Relaxed structures from a DFT study of an O vacancy near the interface of monoclinic HfO2(001) on amorphous SiO2

They can include metastable forms and reference structures, such as a clean host or a free molecule. Learned potentials proposed many of the starting structures, and made any amorphous part.

A periodic cell (Hf50O177Si39, charge +1, net moment 1 μB), relaxed in HSE06:
266
Lattice="11.4649 0 0 0.1224 11.5557 0 0 0 26.6217" pbc="T T T"
O 10.501 1.832 0.107
O 0.532 4.083 0.053
O 2.886 8.645 0.09
O 7.946 8.84 0.104
O 3.453 11.324 0.099
O 1.191 6.74 0.22
O 6.148 4.149 0.311
O 2.785 2.299 0.511
O 9.642 5.296 0.534
O 0.597 9.31 0.508
O 7.459 0.263 0.62
Hf 5.694 11.404 0.657
O 5.465 7.015 0.752
Hf 3.555 6.783 0.932
Hf 10.004 9.017 0.964
Hf 0.788 2.237 1.217
Hf 7.753 4.493 1.241
Hf 9.127 0.794 1.399
Hf 4.717 3.191 1.382
Hf 2.407 10.099 1.55
Hf 0.131 5.591 1.58
Hf 6.823 8 1.667
O 1.204 0.321 1.794
O 8.309 2.692 1.817
O 3.614 4.909 1.767
O 5.846 9.734 1.885
O 10.635 7.36 2.014
O 5.468 1.458 2.37
O 10.129 10.696 2.402
O 0.905 3.782 2.543
O 7.746 6.172 2.463
O 3.281 8.357 2.571
O 10.826 1.749 2.741
O 8.617 8.672 2.717
O 6.303 4.026 2.827
O 1.666 6.273 2.84
O 3.849 10.961 2.796
O 3.52 2.844 3.216
O 10.326 5.121 3.233
O 8.143 0.56 3.281
O 1.243 9.734 3.273
O 5.884 7.582 3.486
Hf 0.217 0 3.649
Hf 7.143 2.292 3.675
Hf 2.62 4.619 3.687
Hf 9.494 6.97 3.7
Hf 4.832 9.347 3.739
Hf 3.971 1.056 4.023
Hf 10.857 3.358 4.148
Hf 1.773 7.936 4.13
Hf 8.668 10.303 4.083
Hf 6.312 5.694 4.164
O 1.942 0.755 4.452
O 8.855 3.037 4.512
O 4.319 5.385 4.489
O 6.656 10.03 4.456
O 11.229 7.564 4.579
O 5.86 1.315 5.039
O 1.304 3.637 5.106
O 8.21 5.931 5.115
O 10.54 10.555 5.051
O 3.639 8.252 5.165
O 11.159 1.468 5.338
O 6.601 3.778 5.386
O 2.065 6.081 5.425
O 8.951 8.383 5.371
O 4.379 10.717 5.358
O 3.597 2.073 5.885
O 1.367 9.001 5.943
O 8.279 11.308 5.916
O 10.496 4.389 5.956
O 5.953 6.6 6.047
Hf 1.603 1.749 6.281
Hf 8.48 4.063 6.332
Hf 10.851 8.616 6.33
Hf 6.289 10.96 6.275
Hf 3.929 6.355 6.37
Hf 9.898 0.43 6.69
Hf 5.318 2.754 6.706
Hf 0.771 5.068 6.78
Hf 7.696 7.348 6.777
Hf 3.118 9.665 6.751
O 8.977 2.24 7.136
O 6.712 9.127 7.105
O 4.374 4.53 7.154
O 11.318 6.86 7.244
O 2.22 11.502 7.156
O 10.916 10.297 7.642
O 6.217 1.049 7.664
O 1.649 3.359 7.718
O 8.569 5.663 7.762
O 3.987 7.966 7.764
O 0.092 1.294 7.939
O 4.784 10.526 7.938
O 7.028 3.619 7.991
O 2.451 5.908 8.044
O 9.358 8.205 8.029
O 8.828 0.066 8.511
O 4.245 2.392 8.524
O 11.149 4.699 8.617
O 2.054 9.351 8.566
O 6.663 7.03 8.677
Hf 1.012 11.086 8.835
Hf 7.935 1.873 8.894
Hf 5.663 8.796 8.927
Hf 3.326 4.202 8.969
Hf 10.217 6.505 9.062
Hf 4.775 0.59 9.254
Hf 0.165 2.901 9.359
Hf 7.101 5.199 9.427
Hf 9.347 9.819 9.368
Hf 2.48 7.536 9.455
O 7.376 9.528 9.744
O 9.663 2.39 9.883
O 5.095 4.88 9.857
O 0.515 7.079 9.929
O 6.584 0.842 10.244
O 11.232 10.111 10.191
O 2.025 3.167 10.314
O 8.966 5.34 10.376
O 4.422 7.745 10.387
O 0.579 0.911 10.489
O 7.34 3.27 10.522
O 5.123 10.235 10.485
O 2.835 5.601 10.637
O 9.676 7.892 10.738
O 4.27 1.562 11.014
O 2.096 8.746 11.128
O 8.964 10.932 11.155
O 11.257 3.834 11.253
O 6.716 6.109 11.509
Hf 2.299 1.288 11.585
Hf 9.211 3.603 11.584
Hf 4.712 5.914 11.623
Hf 7.047 10.443 11.615
Hf 0.104 8.203 11.723
Hf 6.105 2.189 11.784
Hf 10.774 11.5 11.813
Hf 3.851 9.424 11.862
Hf 1.529 4.612 12.044
O 2.913 11.088 12.085
Hf 8.392 7.021 12.407
O 7.481 8.748 12.393
O 5.001 3.861 12.454
O 1.457 6.817 12.598
O 11.022 9.818 12.692
O 9.62 1.614 12.776
O 7.17 0.654 12.87
O 2.531 2.924 12.88
O 7.598 3.04 13.02
O 4.009 7.669 12.981
O 0.694 0.666 13.15
O 9.325 4.927 13.077
O 5.379 10.538 13.057
O 10.475 7.043 13.18
O 3.295 5.359 13.293
O 4.756 1.632 13.549
Si 8.236 1.674 13.631
Si 3.995 3.17 13.554
Si 2.725 6.858 13.603
O 0.437 4.742 13.655
Si 10.556 5.552 13.949
Si 5.007 0.094 14.216
O 1.604 9.851 14.255
O 8.071 6.914 14.375
Si 0.803 11.296 14.475
O 10.756 11.01 15.027
O 3.844 11.165 15.01
O 3.931 3.523 15.076
O 2.318 7.428 15.056
O 8.188 1.652 15.249
O 6.096 0.271 15.374
O 10.379 5.348 15.542
Si 1.632 8.825 15.527
O 8.976 9.082 15.553
O 1.451 0.416 15.746
Si 8.23 7.646 15.789
O 0.092 8.668 15.958
Si 10.352 9.769 16.008
Si 6.887 1.383 16.232
Si 2.879 11.17 16.294
O 6.026 2.752 16.444
O 6.773 7.85 16.426
Si 4.637 3.599 16.516
O 2.493 9.624 16.651
O 4.801 5.176 16.79
O 9.035 6.873 16.989
Si 10.254 5.821 17.084
O 3.416 0.357 17.546
O 3.558 2.991 17.534
O 0.162 6.534 17.549
O 10.231 10.33 17.496
O 7.209 0.765 17.682
O 4.58 7.717 17.669
Si 6.092 8.314 17.799
Si 4.209 6.158 17.943
O 6.336 9.898 17.875
O 2.629 5.995 18.115
O 10.019 4.663 18.229
Si 3.09 1.712 18.384
O 1.518 1.731 18.705
Si 7.045 11.081 18.718
Si 1.206 6.359 18.764
Si 10.077 10.594 19.069
O 6.666 7.69 19.192
O 4.977 5.669 19.273
O 10.764 0.38 19.429
O 8.483 10.704 19.373
O 1.325 7.714 19.612
O 3.992 1.726 19.702
Si 10.72 4.372 19.697
O 0.662 5.175 19.717
Si 0.401 1.47 19.854
O 10.76 9.392 19.913
O 5.962 11.389 19.869
O 11.03 2.83 20.01
Si 6.152 6.432 20.066
O 7.388 5.448 20.328
Si 0.735 8.914 20.49
O 1.834 10.114 20.453
Si 4.833 0.78 20.693
O 9.803 4.863 20.937
O 1.2 0.989 21.2
O 5.845 1.707 21.526
O 5.481 6.826 21.495
Si 8.335 5.005 21.559
Si 2.211 11.225 21.583
O 3.815 11.535 21.555
O 5.239 4.193 21.99
O 0.555 8.473 22.043
O 7.761 3.584 22.15
Si 6.26 2.996 22.377
Si 5.043 5.696 22.567
O 8.299 6.176 22.701
O 1.726 10.596 23.018
O 3.547 5.816 23.1
Si 0.757 9.322 23.401
O 6.066 2.475 23.908
O 6 5.831 23.864
Si 7.395 6.596 23.993
O 10.789 9.802 23.954
O 10.142 0.691 24.332
O 7.125 8.16 24.252
O 11.242 2.976 24.419
O 1.706 4.677 24.359
O 8.291 10.404 24.491
O 3.535 1.421 24.588
Si 3.218 5.165 24.551
O 1.342 8.398 24.593
O 10.707 5.489 24.763
Si 9.818 10.757 24.796
Si 4.809 2.425 24.896
O 4.133 3.878 24.935
Si 0.333 4.351 25.063
Si 11.099 1.605 25.207
O 8.143 6.022 25.318
Si 7.285 9.407 25.284
O 1.134 1.074 25.687
O 3.45 6.208 25.705
O 5.955 10.193 25.709
Si 9.685 6.203 25.779
Si 2.771 1.093 25.98
O 10.149 7.707 26.019
Si 1.388 8.216 26.189
O 5.208 1.822 26.37
O 9.976 10.759 26.417

A periodic cell (Hf50O177Si39), relaxed in HSE06:
266
Lattice="11.4649 0 0 0.1224 11.5557 0 0 0 26.6217" pbc="T T T"
O 10.508 1.829 0.113
O 0.534 4.082 0.058
O 2.885 8.645 0.094
O 7.947 8.836 0.106
O 3.461 11.325 0.097
O 1.186 6.738 0.215
O 6.163 4.151 0.311
O 2.788 2.3 0.511
O 9.642 5.298 0.528
O 0.597 9.31 0.515
O 7.464 0.261 0.62
Hf 5.697 11.407 0.677
O 5.46 7.02 0.761
Hf 3.552 6.785 0.953
Hf 10.006 9.017 0.976
Hf 0.793 2.235 1.228
Hf 7.763 4.49 1.252
Hf 9.13 0.791 1.41
Hf 4.731 3.193 1.39
Hf 0.135 5.59 1.589
Hf 2.414 10.1 1.557
Hf 6.827 7.995 1.678
O 1.211 0.321 1.792
O 8.32 2.689 1.818
O 3.624 4.905 1.764
O 5.859 9.735 1.888
O 10.636 7.356 2.009
O 5.475 1.452 2.361
O 10.135 10.693 2.401
O 0.913 3.78 2.546
O 7.75 6.169 2.465
O 3.29 8.359 2.57
O 10.832 1.746 2.747
O 8.623 8.67 2.72
O 6.309 4.02 2.828
O 1.683 6.274 2.826
O 3.861 10.962 2.791
O 3.536 2.847 3.22
O 10.334 5.119 3.233
O 8.149 0.559 3.282
O 1.253 9.738 3.272
O 5.893 7.583 3.491
Hf 0.224 0.002 3.662
Hf 7.152 2.292 3.688
Hf 2.627 4.619 3.696
Hf 9.503 6.972 3.714
Hf 4.844 9.351 3.75
Hf 3.975 1.056 4.032
Hf 1.776 7.936 4.137
Hf 8.674 10.304 4.1
Hf 10.865 3.354 4.161
Hf 6.323 5.691 4.176
O 1.947 0.764 4.443
O 8.863 3.036 4.511
O 4.328 5.386 4.482
O 6.663 10.034 4.457
O 11.236 7.565 4.571
O 5.865 1.319 5.029
O 10.553 10.558 5.048
O 1.313 3.64 5.103
O 8.223 5.934 5.117
O 3.649 8.254 5.16
O 11.169 1.47 5.349
O 6.612 3.778 5.385
O 2.074 6.081 5.415
O 8.961 8.388 5.372
O 4.389 10.723 5.355
O 3.602 2.064 5.89
O 1.374 8.991 5.932
O 8.291 11.306 5.92
O 10.502 4.389 5.955
O 5.962 6.595 6.047
Hf 1.608 1.746 6.298
Hf 8.488 4.053 6.347
Hf 10.859 8.629 6.348
Hf 6.295 10.967 6.294
Hf 3.936 6.357 6.375
Hf 9.917 0.415 6.722
Hf 5.323 2.753 6.716
Hf 0.776 5.072 6.785
Hf 7.707 7.349 6.789
Hf 3.123 9.659 6.754
O 8.982 2.238 7.14
O 4.375 4.535 7.146
O 6.721 9.126 7.099
O 2.21 11.481 7.12
O 11.324 6.862 7.24
O 6.21 1.054 7.644
O 10.879 10.276 7.647
O 1.651 3.366 7.708
O 8.574 5.653 7.766
O 4.001 7.96 7.759
O 4.79 10.515 7.936
O 0.124 1.282 7.96
O 7.023 3.622 7.989
O 2.453 5.916 8.036
O 9.357 8.189 8.032
O 8.82 0.077 8.512
O 4.259 2.416 8.53
O 2.046 9.333 8.538
O 11.153 4.705 8.612
O 6.668 7.03 8.672
Hf 7.907 1.865 8.897
Hf 5.679 8.805 8.935
Hf 1.156 11.143 8.916
Hf 3.324 4.21 8.971
Hf 10.229 6.509 9.066
Hf 4.665 0.586 9.279
Hf 0.162 2.899 9.369
Hf 7.101 5.202 9.432
Hf 9.394 9.835 9.352
Hf 2.49 7.548 9.452
O 7.402 9.526 9.728
O 9.646 2.418 9.87
O 5.096 4.889 9.856
O 0.526 7.091 9.92
O 6.564 0.843 10.24
O 11.269 10.141 10.196
O 2.015 3.202 10.303
O 8.963 5.366 10.389
O 4.427 7.743 10.377
O 0.512 0.961 10.532
O 7.337 3.282 10.521
O 5.146 10.231 10.497
O 2.837 5.612 10.632
O 9.695 7.906 10.728
O 4.291 1.587 11.043
O 2.097 8.797 11.111
O 8.971 10.952 11.13
O 11.25 3.86 11.251
Hf 2.325 1.223 11.518
O 6.716 6.12 11.507
Hf 9.214 3.609 11.581
Hf 4.71 5.928 11.619
Hf 7.064 10.45 11.594
Hf 0.11 8.232 11.712
Hf 6.118 2.187 11.776
Hf 10.765 11.517 11.825
Hf 3.84 9.472 11.863
Hf 1.547 4.6 12.029
O 2.963 11.124 12.294
Hf 8.406 7.025 12.388
O 7.522 8.757 12.382
O 5.005 3.856 12.46
O 1.455 6.852 12.582
O 10.998 9.82 12.702
O 9.62 1.643 12.779
O 2.542 2.915 12.837
O 7.19 0.66 12.867
O 7.594 3.057 13.027
O 4 7.716 12.975
O 9.338 4.926 13.082
O 5.425 10.52 13.064
O 0.652 0.653 13.168
O 10.476 7.05 13.176
O 3.301 5.395 13.269
Si 3.997 3.127 13.529
O 4.769 1.61 13.572
Si 8.235 1.694 13.63
Si 2.722 6.885 13.582
O 0.461 4.758 13.651
Si 10.575 5.559 13.934
Si 5.015 0.065 14.216
O 1.583 9.83 14.27
O 8.06 6.908 14.364
Si 0.795 11.282 14.479
O 3.913 3.525 15.046
O 3.888 11.095 15.048
O 2.313 7.415 15.056
O 10.759 10.999 15.07
O 8.186 1.67 15.253
O 6.114 0.255 15.372
O 10.395 5.352 15.533
Si 1.616 8.801 15.532
O 8.965 9.072 15.564
O 1.477 0.403 15.735
Si 8.219 7.632 15.776
O 11.54 8.634 15.966
Si 10.347 9.745 16.019
Si 6.881 1.381 16.222
Si 2.883 11.135 16.294
O 6 2.738 16.438
O 6.763 7.84 16.422
Si 4.609 3.584 16.487
O 2.466 9.6 16.668
O 4.775 5.157 16.788
O 9.016 6.852 16.981
Si 10.246 5.814 17.071
O 3.526 2.967 17.501
O 10.223 10.287 17.517
O 3.401 0.326 17.56
O 0.143 6.534 17.563
O 7.204 0.766 17.679
O 4.57 7.706 17.663
Si 6.081 8.308 17.79
Si 4.194 6.148 17.935
O 6.323 9.892 17.874
O 2.615 5.993 18.122
O 10.014 4.65 18.216
Si 3.072 1.695 18.366
O 1.5 1.718 18.697
Si 7.032 11.081 18.708
Si 1.191 6.354 18.769
Si 10.06 10.579 19.079
O 6.651 7.688 19.188
O 4.963 5.663 19.268
O 10.745 0.369 19.43
O 8.465 10.699 19.378
O 1.307 7.706 19.623
O 3.974 1.734 19.687
Si 10.708 4.364 19.686
O 0.651 5.164 19.718
Si 0.385 1.461 19.847
O 10.741 9.388 19.945
O 5.948 11.396 19.858
O 11.014 2.821 20.004
Si 6.136 6.43 20.059
O 7.373 5.446 20.321
Si 0.723 8.908 20.501
O 1.821 10.108 20.453
Si 4.818 0.789 20.677
O 9.789 4.857 20.923
O 1.184 0.985 21.194
O 5.829 1.718 21.512
Si 8.323 5.008 21.55
O 5.466 6.827 21.489
O 3.802 11.541 21.541
Si 2.2 11.225 21.578
O 5.227 4.199 21.993
O 7.748 3.588 22.144
O 0.558 8.466 22.055
Si 6.247 3 22.373
Si 5.036 5.703 22.571
O 8.294 6.185 22.685
O 1.724 10.597 23.016
O 3.545 5.828 23.112
Si 0.756 9.324 23.409
O 6.062 2.47 23.9
O 6.005 5.839 23.858
O 10.787 9.808 23.949
Si 7.4 6.606 23.986
O 10.143 0.693 24.337
O 7.126 8.168 24.25
O 11.245 2.976 24.425
O 1.712 4.669 24.365
O 8.292 10.406 24.494
O 3.535 1.427 24.59
Si 3.22 5.17 24.563
O 1.343 8.405 24.6
O 10.716 5.492 24.762
Si 9.818 10.758 24.802
Si 4.811 2.427 24.9
O 4.145 3.885 24.929
Si 0.337 4.351 25.07
Si 11.104 1.603 25.215
O 8.155 6.027 25.301
Si 7.285 9.411 25.293
O 1.139 1.067 25.681
O 3.45 6.21 25.717
O 5.957 10.198 25.714
Si 9.692 6.209 25.778
Si 2.774 1.093 25.984
O 10.152 7.713 26.014
Si 1.387 8.217 26.197
O 5.215 1.828 26.37
O 9.98 10.756 26.419

A periodic cell (Hf50O177Si39, charge -1, net moment 1 μB), relaxed in HSE06:
266
Lattice="11.4649 0 0 0.1224 11.5557 0 0 0 26.6217" pbc="T T T"
O 10.516 1.834 0.129
O 0.541 4.086 0.069
O 2.885 8.643 0.1
O 7.949 8.836 0.114
O 3.465 11.325 0.102
O 1.175 6.744 0.209
O 6.175 4.15 0.313
O 2.788 2.301 0.513
O 9.649 5.303 0.533
O 0.599 9.318 0.519
O 7.468 0.263 0.627
Hf 5.701 11.41 0.697
O 5.451 7.021 0.782
Hf 3.542 6.784 0.983
Hf 10.009 9.02 0.99
Hf 0.8 2.236 1.246
Hf 7.77 4.489 1.261
Hf 9.134 0.791 1.425
Hf 4.742 3.193 1.399
Hf 0.142 5.593 1.601
Hf 2.421 10.1 1.568
Hf 6.829 7.992 1.69
O 1.223 0.327 1.804
O 8.332 2.69 1.822
O 3.631 4.896 1.768
O 5.867 9.735 1.893
O 10.642 7.357 2.012
O 5.483 1.45 2.36
O 10.142 10.692 2.408
O 7.756 6.168 2.469
O 0.921 3.782 2.557
O 3.299 8.365 2.573
O 8.63 8.67 2.724
O 10.842 1.744 2.761
O 6.315 4.016 2.829
O 1.708 6.279 2.814
O 3.872 10.964 2.793
O 3.541 2.842 3.226
O 10.348 5.122 3.242
O 8.157 0.561 3.289
O 1.259 9.739 3.275
O 5.905 7.587 3.502
Hf 0.234 0.004 3.681
Hf 7.162 2.295 3.702
Hf 2.634 4.617 3.71
Hf 9.511 6.976 3.728
Hf 4.854 9.355 3.762
Hf 3.982 1.054 4.05
Hf 1.784 7.939 4.149
Hf 8.684 10.304 4.116
Hf 10.878 3.354 4.183
Hf 6.332 5.689 4.188
O 1.958 0.744 4.468
O 8.874 3.036 4.515
O 4.336 5.386 4.476
O 6.673 10.039 4.459
O 11.245 7.568 4.571
O 5.872 1.322 5.028
O 1.327 3.637 5.116
O 8.235 5.936 5.12
O 10.567 10.559 5.055
O 3.655 8.258 5.152
O 11.184 1.47 5.365
O 6.624 3.778 5.384
O 2.08 6.081 5.408
O 8.972 8.392 5.371
O 4.403 10.725 5.361
O 3.609 2.061 5.896
O 1.382 8.995 5.938
O 8.305 11.302 5.927
O 10.513 4.385 5.965
O 5.969 6.586 6.048
Hf 1.619 1.733 6.333
Hf 6.309 10.961 6.312
Hf 8.497 4.045 6.362
Hf 3.94 6.356 6.381
Hf 10.864 8.631 6.364
Hf 5.33 2.752 6.727
Hf 9.938 0.407 6.752
Hf 0.788 5.068 6.806
Hf 7.713 7.348 6.801
Hf 3.133 9.662 6.763
O 8.992 2.234 7.144
O 4.374 4.531 7.139
O 6.726 9.121 7.095
O 11.332 6.857 7.234
O 2.255 11.491 7.167
O 6.214 1.051 7.639
O 1.667 3.357 7.726
O 4.008 7.964 7.731
O 10.88 10.262 7.656
O 8.586 5.642 7.769
O 4.802 10.508 7.944
O 0.139 1.264 7.976
O 7.027 3.616 7.985
O 2.463 5.919 8.03
O 9.359 8.178 8.026
O 8.814 0.072 8.513
O 4.27 2.418 8.533
O 2.08 9.338 8.55
O 11.177 4.699 8.62
O 6.685 7.03 8.661
Hf 7.909 1.864 8.909
Hf 3.334 4.211 8.984
Hf 5.666 8.793 8.952
Hf 1.229 11.144 9.002
Hf 10.242 6.501 9.07
Hf 4.657 0.581 9.292
Hf 0.194 2.877 9.393
Hf 7.112 5.202 9.44
Hf 9.387 9.83 9.359
Hf 2.502 7.556 9.47
O 7.382 9.519 9.733
O 5.106 4.904 9.827
O 9.658 2.416 9.869
O 0.534 7.098 9.909
O 6.547 0.852 10.22
O 11.263 10.149 10.193
O 2.049 3.178 10.338
O 4.436 7.691 10.303
O 8.981 5.367 10.397
O 7.353 3.287 10.514
O 5.104 10.229 10.518
O 0.505 1.007 10.558
O 2.829 5.608 10.611
O 9.705 7.901 10.706
O 4.285 1.577 11.043
O 2.076 8.828 11.122
O 8.975 10.941 11.117
O 11.269 3.87 11.255
O 6.732 6.14 11.476
Hf 2.34 1.201 11.57
Hf 9.23 3.602 11.58
Hf 4.715 5.995 11.572
Hf 7.054 10.425 11.622
Hf 0.11 8.233 11.7
Hf 6.114 2.194 11.782
Hf 10.768 11.505 11.809
Hf 3.712 9.768 11.907
Hf 1.567 4.606 12.04
O 5.021 3.907 12.392
Hf 8.426 7.01 12.378
O 7.62 8.758 12.39
O 1.442 6.851 12.556
O 11 9.813 12.706
O 7.226 0.665 12.779
O 9.658 1.628 12.785
O 2.561 2.96 12.871
O 3.939 7.87 12.889
O 3.401 11.49 12.934
O 7.627 3.051 13.01
O 0.733 0.586 13.115
O 9.358 4.914 13.087
O 5.506 10.443 13.061
O 3.361 5.488 13.211
O 10.478 7.046 13.17
Si 4.041 3.195 13.502
Si 2.743 6.962 13.512
O 4.836 1.727 13.573
Si 8.243 1.666 13.596
O 0.482 4.765 13.667
Si 10.59 5.559 13.933
Si 4.739 0.025 14.073
O 1.63 9.779 14.228
O 8.053 6.897 14.358
Si 0.869 11.245 14.45
O 3.971 3.687 14.997
O 2.328 7.385 15.025
O 10.834 10.987 15.065
O 5.973 0.315 15.183
O 8.165 1.598 15.21
O 4.002 10.822 15.247
O 10.394 5.362 15.534
Si 1.583 8.739 15.495
O 8.929 9.101 15.54
O 1.582 0.366 15.678
Si 8.196 7.649 15.753
O 11.483 8.55 15.824
Si 10.351 9.717 15.96
Si 6.788 1.32 16.09
O 5.998 2.724 16.4
O 6.741 7.833 16.412
Si 2.886 11.014 16.352
Si 4.612 3.558 16.453
O 2.305 9.527 16.718
O 4.791 5.09 16.914
O 9.004 6.883 16.966
Si 10.222 5.836 17.061
O 3.482 2.844 17.355
O 7.13 0.694 17.549
O 10.286 10.207 17.484
O 0.11 6.557 17.58
O 3.302 0.207 17.668
O 4.534 7.662 17.656
Si 6.037 8.278 17.772
O 6.231 9.861 17.882
Si 4.156 6.116 17.983
O 2.572 5.961 18.131
O 9.976 4.667 18.203
Si 3.025 1.659 18.328
Si 6.987 11.071 18.633
O 1.456 1.757 18.673
Si 1.156 6.343 18.779
Si 10.043 10.553 19.023
O 6.618 7.666 19.175
O 8.439 10.682 19.272
O 10.715 0.356 19.371
O 4.869 5.7 19.371
O 3.946 1.779 19.639
Si 10.663 4.356 19.667
O 0.612 5.144 19.715
O 1.275 7.684 19.652
Si 0.338 1.458 19.805
O 5.949 11.451 19.813
O 10.704 9.388 19.945
O 10.946 2.806 19.978
Si 6.099 6.444 20.089
O 7.329 5.443 20.329
O 1.79 10.098 20.433
Si 0.687 8.904 20.499
Si 4.79 0.823 20.62
O 9.752 4.855 20.911
O 1.137 0.977 21.154
O 3.65 0.004 21.474
O 5.775 1.747 21.491
Si 8.292 5.004 21.547
O 5.489 6.863 21.541
Si 2.174 11.23 21.538
O 5.213 4.227 22.017
O 7.725 3.582 22.139
O 0.531 8.479 22.06
Si 6.218 3.007 22.368
Si 5.036 5.729 22.605
O 8.276 6.178 22.687
O 1.721 10.61 22.989
O 3.543 5.857 23.14
Si 0.754 9.342 23.407
O 6.048 2.46 23.891
O 6.002 5.845 23.895
Si 7.401 6.609 23.999
O 10.791 9.83 23.958
O 7.132 8.173 24.257
O 10.133 0.708 24.354
O 11.248 2.979 24.44
O 1.715 4.669 24.372
O 8.293 10.41 24.503
O 3.53 1.428 24.595
Si 3.22 5.175 24.583
O 1.349 8.429 24.6
O 10.724 5.497 24.77
Si 9.816 10.769 24.815
Si 4.806 2.425 24.903
O 4.147 3.887 24.928
Si 0.342 4.355 25.084
Si 11.106 1.607 25.231
O 8.166 6.032 25.305
Si 7.286 9.415 25.305
O 1.139 1.059 25.683
O 3.446 6.203 25.744
O 5.959 10.202 25.723
Si 9.701 6.217 25.787
Si 2.773 1.091 25.992
O 10.154 7.724 26.015
Si 1.388 8.225 26.2
O 5.217 1.83 26.37
O 9.981 10.761 26.43
